Relaxed structures from a DFT study of interstitial C at the 90° Shockley partial in Si (Fd-3m)

They can include metastable forms and reference structures, such as a clean host or a free molecule. Learned potentials proposed many of the starting structures, and made any amorphous part.

The defect in the dipole's cell (CSi576, charge -2), relaxed in r2SCAN:
577
Lattice="18.8433 -18.9121 -0.0004 21.0148 18.9121 -0.0003 0 0 15.3992" pbc="T T T"
Si 16.459 -12.986 0.026
Si 23.086 -12.984 0.043
Si 18.673 -12.198 0.028
Si 25.258 -12.144 0.043
Si 11.933 -9.845 0.016
Si 25.234 -9.807 0.003
Si 7.472 -6.655 0.038
Si 9.704 -5.789 0.037
Si 29.653 -3.605 0.002
Si 30.736 3.389 0.018
Si 30.731 5.799 0.014
Si 32.955 6.672 0.024
Si 28.492 9.858 0.017
Si 15.172 12.157 0.004
Si 21.751 12.214 0.022
Si 17.346 12.995 0.014
Si 23.966 13.003 0.034
Si 17.258 15.345 0.046
Si 21.007 -16.147 0.08
Si 16.554 -15.346 0.055
Si 9.694 -3.372 0.061
Si 31.832 -2.851 0.05
Si 5.068 -2.746 0.09
Si 38 -0.388 0.097
Si 35.769 0.411 0.104
Si 35.36 2.761 0.054
Si 8.643 2.9 0.128
Si 4.34 3.574 0.091
Si 23.871 15.362 0.068
Si 19.432 16.16 0.056
Si 31.446 -0.521 0.223
Si 4.742 -0.39 0.237
Si 2.488 0.407 0.152
Si 9.086 0.621 0.526
C 29.752 -0.11 0.714
Si 11.353 0.629 1.428
Si 15.743 -0.396 1.702
Si 13.149 -3.475 1.825
Si 19.916 -3.537 1.849
Si 15.449 -2.742 1.829
Si 22.469 -0.383 1.793
Si 18.005 0.393 1.772
Si 24.762 0.384 1.759
Si 18.284 2.743 1.827
Si 24.987 2.739 1.848
Si 11.771 2.911 1.789
Si 20.52 3.548 1.844
Si 27.282 3.469 1.847
Si 13.985 3.598 1.812
Si 15.32 -12.208 1.947
Si 15.297 -9.837 1.919
Si 21.949 -9.841 1.926
Si 28.519 -9.787 1.884
Si 17.527 -9.052 1.916
Si 10.812 -9.028 1.943
Si 24.144 -9.031 1.926
Si 30.727 -6.754 1.889
Si 17.565 -6.689 1.881
Si 24.174 -6.687 1.9
Si 32.927 -5.996 1.932
Si 13.084 -5.856 1.876
Si 19.798 -5.896 1.882
Si 26.378 -5.907 1.893
Si 26.466 -3.569 1.902
Si 22.156 -2.73 1.853
Si 14.049 5.937 1.852
Si 20.629 5.908 1.874
Si 27.34 5.851 1.889
Si 29.597 6.628 1.929
Si 16.256 6.704 1.87
Si 22.863 6.7 1.885
Si 9.684 6.808 1.871
Si 16.278 9.048 1.903
Si 29.606 9.031 1.941
Si 22.895 9.064 1.914
Si 11.898 9.837 1.88
Si 18.475 9.854 1.911
Si 25.127 9.851 1.924
Si 18.439 12.207 1.941
Si 17.692 -16.142 1.988
Si 19.889 -15.349 1.997
Si 13.096 -13.018 1.951
Si 19.786 -12.993 1.96
Si 21.982 -12.196 1.962
Si 10.826 -6.623 1.951
Si 6.316 -5.886 1.968
Si 32.881 -3.676 1.955
Si 6.244 -3.513 2.005
Si 28.684 -2.896 2.016
Si 35.011 -2.777 1.977
Si 8.465 -2.648 2.022
Si 34.764 -0.416 2.04
Si 39.036 0.412 2.041
Si 31.963 2.636 1.954
Si 5.436 2.771 2.028
Si 34.173 3.522 1.973
Si 7.565 3.665 2.04
Si 7.507 5.997 1.974
Si 25.103 12.221 1.954
Si 20.637 13.004 1.95
Si 20.538 15.36 1.983
Si 22.734 16.155 1.998
Si 1.422 -0.395 2.069
Si 32.548 0.318 2.079
Si 5.804 0.423 2.192
Si 29.346 -0.66 2.38
Si 8.083 -0.311 2.384
Si 12.373 -0.304 3.422
Si 14.666 0.405 3.601
Si 12.024 -2.647 3.741
Si 19.086 -0.401 3.699
Si 21.344 0.404 3.709
Si 14.994 2.749 3.728
Si 10.771 3.762 3.74
Si 18.636 -9.845 3.846
Si 14.164 -9.054 3.839
Si 27.417 -9.052 3.816
Si 20.85 -9.05 3.845
Si 14.197 -6.672 3.805
Si 20.883 -6.691 3.814
Si 27.421 -6.737 3.817
Si 16.451 -5.904 3.8
Si 23.095 -5.886 3.817
Si 16.554 -3.54 3.76
Si 23.198 -3.53 3.794
Si 18.817 -2.752 3.766
Si 25.414 -2.74 3.805
Si 31.313 -0.667 3.832
Si 25.685 -0.39 3.76
Si 28.363 2.674 3.805
Si 21.608 2.756 3.766
Si 17.217 3.537 3.754
Si 23.87 3.541 3.771
Si 17.322 5.894 3.79
Si 23.97 5.906 3.804
Si 10.777 6.067 3.783
Si 12.996 6.747 3.781
Si 19.537 6.698 3.802
Si 26.224 6.677 3.813
Si 12.997 9.068 3.802
Si 19.568 9.057 3.832
Si 26.251 9.057 3.845
Si 15.197 9.837 3.833
Si 21.783 9.852 3.842
Si 21.002 -16.152 3.932
Si 16.546 -15.355 3.907
Si 16.452 -12.995 3.877
Si 23.079 -12.994 3.893
Si 18.666 -12.205 3.879
Si 25.251 -12.16 3.894
Si 11.926 -9.859 3.866
Si 25.222 -9.828 3.854
Si 7.473 -6.657 3.888
Si 29.649 -6.099 3.854
Si 9.704 -5.789 3.887
Si 29.666 -3.813 3.896
Si 9.695 -3.373 3.91
Si 31.806 -2.946 3.886
Si 5.067 -2.747 3.942
Si 27.919 0.349 3.87
Si 35.352 2.747 3.903
Si 30.71 3.363 3.856
Si 4.335 3.567 3.942
Si 30.709 5.781 3.856
Si 32.94 6.652 3.871
Si 28.492 9.855 3.867
Si 15.165 12.169 3.866
Si 21.751 12.212 3.872
Si 17.341 12.999 3.871
Si 23.966 13.003 3.883
Si 17.247 15.349 3.907
Si 23.87 15.362 3.919
Si 19.423 16.161 3.912
Si 37.971 -0.39 3.969
Si 2.48 0.403 4.012
Si 35.725 0.395 3.994
Si 8.645 2.899 3.978
Si 4.737 -0.391 4.091
Si 9.092 0.62 4.376
Si 11.361 0.629 5.277
Si 15.744 -0.397 5.551
Si 18.006 0.391 5.619
Si 11.774 2.911 5.639
Si 28.519 -9.801 5.736
Si 17.552 -6.7 5.732
Si 24.158 -6.696 5.746
Si 13.083 -5.857 5.725
Si 19.784 -5.906 5.734
Si 26.36 -5.922 5.735
Si 26.439 -3.585 5.724
Si 13.149 -3.476 5.674
Si 19.89 -3.546 5.703
Si 28.635 -2.84 5.747
Si 15.45 -2.743 5.678
Si 22.121 -2.739 5.711
Si 29.001 -0.52 5.736
Si 22.351 -0.384 5.667
Si 24.581 0.412 5.658
Si 18.283 2.741 5.676
Si 24.947 2.755 5.709
Si 20.518 3.547 5.693
Si 27.246 3.508 5.718
Si 13.989 3.597 5.661
Si 14.051 5.936 5.701
Si 20.628 5.907 5.723
Si 27.32 5.879 5.749
Si 16.258 6.701 5.72
Si 22.861 6.699 5.732
Si 9.684 6.797 5.722
Si 11.911 9.782 5.747
Si 17.687 -16.147 5.839
Si 19.884 -15.353 5.848
Si 13.071 -13.051 5.799
Si 19.781 -12.997 5.81
Si 15.299 -12.229 5.795
Si 21.978 -12.202 5.812
Si 15.284 -9.854 5.768
Si 21.942 -9.848 5.776
Si 17.516 -9.064 5.765
Si 10.81 -9.032 5.792
Si 24.136 -9.04 5.774
Si 30.747 -6.825 5.765
Si 10.825 -6.626 5.8
Si 32.912 -5.974 5.795
Si 6.317 -5.885 5.817
Si 32.859 -3.639 5.835
Si 34.986 -2.745 5.825
Si 31.898 2.619 5.793
Si 34.137 3.479 5.814
Si 7.505 5.99 5.824
Si 29.59 6.617 5.781
Si 16.279 9.045 5.752
Si 29.606 9.025 5.79
Si 22.895 9.063 5.762
Si 18.475 9.852 5.761
Si 25.126 9.853 5.772
Si 18.438 12.206 5.792
Si 25.103 12.223 5.802
Si 20.636 13.003 5.801
Si 20.534 15.359 5.834
Si 22.73 16.153 5.85
Si 6.246 -3.513 5.855
Si 8.467 -2.648 5.871
Si 1.409 -0.399 5.929
Si 34.532 -0.403 5.86
Si 32.141 0.234 5.879
Si 39.016 0.406 5.903
Si 5.436 2.768 5.878
Si 7.564 3.659 5.891
Si 5.807 0.421 6.041
Si 8.087 -0.311 6.233
Si 12.379 -0.304 7.274
Si 27.801 0.321 7.503
Si 14.674 0.405 7.455
Si 29.625 -3.767 7.648
Si 16.546 -3.544 7.614
Si 23.184 -3.54 7.641
Si 18.805 -2.755 7.625
Si 25.398 -2.751 7.636
Si 12.028 -2.647 7.591
Si 19.054 -0.401 7.568
Si 25.585 -0.395 7.595
Si 21.293 0.411 7.595
Si 28.328 2.646 7.64
Si 14.995 2.75 7.58
Si 21.592 2.761 7.624
Si 17.219 3.534 7.606
Si 23.851 3.556 7.634
Si 10.772 3.758 7.591
Si 17.323 5.89 7.64
Si 10.779 6.062 7.635
Si 13.001 6.729 7.641
Si 16.443 -13.001 7.725
Si 23.079 -12.994 7.743
Si 18.659 -12.21 7.728
Si 25.251 -12.16 7.743
Si 11.921 -9.866 7.714
Si 18.63 -9.85 7.696
Si 25.22 -9.828 7.702
Si 14.159 -9.059 7.689
Si 20.844 -9.055 7.695
Si 27.416 -9.054 7.663
Si 7.474 -6.656 7.737
Si 14.193 -6.676 7.655
Si 20.874 -6.697 7.665
Si 27.414 -6.737 7.657
Si 29.633 -6.067 7.662
Si 16.446 -5.908 7.652
Si 23.086 -5.894 7.666
Si 9.705 -5.789 7.736
Si 35.335 2.741 7.746
Si 30.686 3.34 7.712
Si 30.698 5.766 7.713
Si 23.961 5.918 7.661
Si 32.931 6.641 7.72
Si 19.538 6.695 7.653
Si 26.211 6.698 7.67
Si 13.006 9.044 7.67
Si 19.569 9.054 7.682
Si 26.246 9.072 7.698
Si 15.198 9.835 7.681
Si 21.784 9.85 7.692
Si 28.492 9.857 7.716
Si 15.164 12.171 7.711
Si 21.752 12.211 7.721
Si 17.336 13.006 7.717
Si 23.966 13.003 7.731
Si 17.236 15.361 7.746
Si 21.004 -16.153 7.78
Si 16.534 -15.361 7.752
Si 9.698 -3.372 7.76
Si 31.744 -2.87 7.753
Si 5.068 -2.747 7.791
Si 37.897 -0.397 7.805
Si 35.615 0.379 7.8
Si 8.646 2.897 7.828
Si 4.336 3.566 7.792
Si 23.871 15.361 7.767
Si 19.413 16.162 7.759
Si 31.181 -0.591 7.925
Si 4.742 -0.392 7.94
Si 2.487 0.403 7.857
Si 9.094 0.619 8.225
Si 11.361 0.628 9.127
Si 29.01 -0.593 9.205
Si 15.743 -0.397 9.414
Si 13.149 -3.476 9.527
Si 15.45 -2.743 9.534
Si 22.345 -0.383 9.532
Si 18.004 0.391 9.496
Si 24.571 0.418 9.524
Si 18.28 2.741 9.534
Si 11.774 2.91 9.491
Si 13.99 3.594 9.518
Si 13.079 -13.033 9.649
Si 15.306 -12.219 9.645
Si 15.287 -9.847 9.618
Si 21.943 -9.846 9.625
Si 28.519 -9.796 9.584
Si 17.519 -9.06 9.616
Si 10.81 -9.031 9.641
Si 24.139 -9.037 9.623
Si 30.733 -6.786 9.591
Si 17.554 -6.697 9.583
Si 24.161 -6.693 9.593
Si 10.826 -6.625 9.649
Si 32.909 -5.967 9.633
Si 13.083 -5.857 9.576
Si 19.786 -5.904 9.586
Si 26.366 -5.921 9.579
Si 26.431 -3.583 9.56
Si 19.893 -3.545 9.557
Si 28.644 -2.887 9.553
Si 22.124 -2.738 9.564
Si 24.943 2.76 9.56
Si 20.514 3.547 9.555
Si 27.24 3.512 9.555
Si 14.052 5.932 9.563
Si 20.627 5.907 9.579
Si 27.318 5.885 9.59
Si 29.587 6.623 9.631
Si 16.259 6.699 9.569
Si 22.859 6.702 9.592
Si 9.685 6.801 9.572
Si 16.28 9.043 9.599
Si 29.605 9.029 9.64
Si 22.894 9.065 9.616
Si 11.903 9.811 9.586
Si 18.476 9.853 9.609
Si 25.123 9.862 9.624
Si 18.438 12.208 9.636
Si 20.636 13.004 9.647
Si 17.684 -16.146 9.682
Si 19.882 -15.353 9.695
Si 19.781 -12.997 9.658
Si 21.978 -12.2 9.661
Si 6.318 -5.885 9.666
Si 32.843 -3.63 9.668
Si 6.247 -3.513 9.703
Si 34.981 -2.757 9.677
Si 8.468 -2.648 9.72
Si 39.001 0.404 9.72
Si 31.93 2.641 9.657
Si 5.438 2.77 9.727
Si 34.158 3.504 9.664
Si 7.566 3.663 9.74
Si 7.507 5.994 9.674
Si 25.102 12.228 9.653
Si 20.534 15.361 9.678
Si 22.731 16.154 9.695
Si 1.401 -0.399 9.761
Si 34.58 -0.411 9.769
Si 32.264 0.276 9.827
Si 5.812 0.423 9.888
Si 8.09 -0.31 10.082
Si 12.372 -0.305 11.125
Si 28.006 0.338 11.141
Si 14.664 0.403 11.31
Si 12.024 -2.647 11.442
Si 19.082 -0.4 11.439
Si 25.731 -0.381 11.376
Si 14.994 2.746 11.434
Si 10.771 3.762 11.441
Si 18.638 -9.842 11.545
Si 14.166 -9.051 11.539
Si 20.852 -9.047 11.545
Si 27.422 -9.043 11.512
Si 14.197 -6.669 11.506
Si 20.887 -6.688 11.514
Si 27.426 -6.723 11.505
Si 29.643 -6.039 11.508
Si 16.452 -5.903 11.504
Si 23.101 -5.882 11.515
Si 29.648 -3.734 11.499
Si 16.555 -3.54 11.467
Si 23.208 -3.525 11.489
Si 18.818 -2.752 11.483
Si 25.429 -2.73 11.478
Si 21.338 0.405 11.48
Si 28.374 2.676 11.453
Si 21.601 2.758 11.481
Si 17.216 3.536 11.46
Si 23.86 3.547 11.495
Si 17.322 5.893 11.491
Si 23.966 5.912 11.516
Si 10.777 6.067 11.486
Si 19.536 6.698 11.505
Si 26.214 6.702 11.516
Si 12.994 6.751 11.489
Si 12.994 9.075 11.518
Si 19.569 9.057 11.531
Si 26.246 9.075 11.544
Si 15.197 9.836 11.523
Si 21.784 9.853 11.543
Si 21.004 -16.151 11.627
Si 16.548 -15.351 11.602
Si 16.453 -12.991 11.574
Si 23.082 -12.99 11.592
Si 18.668 -12.202 11.577
Si 25.254 -12.154 11.592
Si 11.927 -9.853 11.565
Si 25.226 -9.82 11.552
Si 7.473 -6.655 11.586
Si 9.705 -5.789 11.586
Si 9.696 -3.373 11.61
Si 31.79 -2.891 11.622
Si 5.069 -2.747 11.638
Si 35.351 2.755 11.598
Si 30.718 3.379 11.561
Si 4.337 3.569 11.64
Si 30.711 5.794 11.564
Si 32.944 6.659 11.571
Si 28.492 9.859 11.566
Si 15.165 12.168 11.55
Si 21.752 12.213 11.569
Si 17.34 13 11.564
Si 23.967 13.003 11.583
Si 17.243 15.352 11.593
Si 23.872 15.362 11.616
Si 19.42 16.161 11.605
Si 37.953 -0.391 11.653
Si 2.486 0.404 11.692
Si 35.698 0.398 11.66
Si 8.645 2.9 11.678
Si 4.741 -0.39 11.781
Si 31.334 -0.6 11.877
Si 9.091 0.622 12.076
Si 29.118 -0.562 12.92
Si 11.356 0.63 12.977
Si 15.738 -0.398 13.262
Si 17.997 0.394 13.341
Si 11.772 2.911 13.34
Si 28.519 -9.785 13.437
Si 17.566 -6.688 13.433
Si 24.178 -6.679 13.443
Si 13.084 -5.855 13.426
Si 19.801 -5.895 13.437
Si 26.384 -5.899 13.428
Si 26.465 -3.558 13.405
Si 13.148 -3.475 13.377
Si 19.921 -3.535 13.409
Si 28.676 -2.829 13.402
Si 15.448 -2.743 13.383
Si 22.165 -2.729 13.421
Si 22.485 -0.382 13.385
Si 24.788 0.389 13.394
Si 18.281 2.744 13.384
Si 24.984 2.749 13.406
Si 20.517 3.55 13.405
Si 27.263 3.521 13.385
Si 13.986 3.599 13.364
Si 14.049 5.938 13.405
Si 20.627 5.909 13.428
Si 27.332 5.888 13.425
Si 16.256 6.703 13.417
Si 22.861 6.703 13.441
Si 9.684 6.809 13.422
Si 16.279 9.045 13.445
Si 11.896 9.842 13.444
Si 17.694 -16.139 13.534
Si 19.891 -15.346 13.545
Si 13.095 -13.012 13.5
Si 19.788 -12.99 13.508
Si 15.32 -12.205 13.495
Si 21.985 -12.192 13.511
Si 15.297 -9.835 13.468
Si 21.952 -9.837 13.475
Si 17.528 -9.051 13.466
Si 10.813 -9.025 13.492
Si 24.148 -9.024 13.473
Si 30.723 -6.746 13.46
Si 10.826 -6.621 13.5
Si 32.923 -5.989 13.482
Si 6.317 -5.885 13.517
Si 32.872 -3.667 13.531
Si 34.999 -2.769 13.527
Si 31.96 2.673 13.505
Si 34.181 3.53 13.517
Si 7.507 5.999 13.524
Si 29.598 6.633 13.486
Si 29.608 9.035 13.49
Si 22.895 9.066 13.466
Si 18.476 9.853 13.458
Si 25.126 9.854 13.478
Si 18.441 12.206 13.484
Si 25.103 12.223 13.505
Si 20.639 13.003 13.497
Si 20.539 15.359 13.526
Si 22.735 16.155 13.544
Si 6.245 -3.512 13.553
Si 8.466 -2.648 13.57
Si 1.428 -0.395 13.609
Si 34.683 -0.412 13.61
Si 39.043 0.414 13.569
Si 5.437 2.772 13.576
Si 7.564 3.666 13.59
Si 32.435 0.339 13.68
Si 5.805 0.424 13.736
Si 8.084 -0.31 13.931
Si 12.368 -0.304 14.974
Si 28.425 0.37 15.004
Si 14.659 0.405 15.156
Si 16.557 -3.538 15.312
Si 23.253 -3.517 15.345
Si 18.82 -2.75 15.322
Si 25.49 -2.724 15.349
Si 12.023 -2.647 15.292
Si 19.096 -0.399 15.263
Si 26.005 -0.405 15.273
Si 21.36 0.403 15.285
Si 14.992 2.749 15.28
Si 28.407 2.711 15.285
Si 21.615 2.757 15.322
Si 17.214 3.54 15.307
Si 23.878 3.542 15.332
Si 10.769 3.761 15.29
Si 17.32 5.897 15.341
Si 10.776 6.067 15.333
Si 12.994 6.748 15.334
Si 18.643 -9.837 15.395
Si 14.171 -9.045 15.389
Si 20.858 -9.042 15.395
Si 27.43 -9.018 15.364
Si 14.201 -6.665 15.355
Si 20.9 -6.682 15.364
Si 27.441 -6.691 15.362
Si 16.455 -5.9 15.351
Si 23.117 -5.875 15.367
Si 29.641 -5.938 15.373
Si 23.972 5.907 15.359
Si 19.535 6.7 15.354
Si 26.227 6.676 15.368
Si 12.996 9.07 15.359
Si 19.568 9.059 15.382
Si 26.252 9.057 15.397
Si 15.2 9.828 15.375
Si 21.783 9.854 15.393
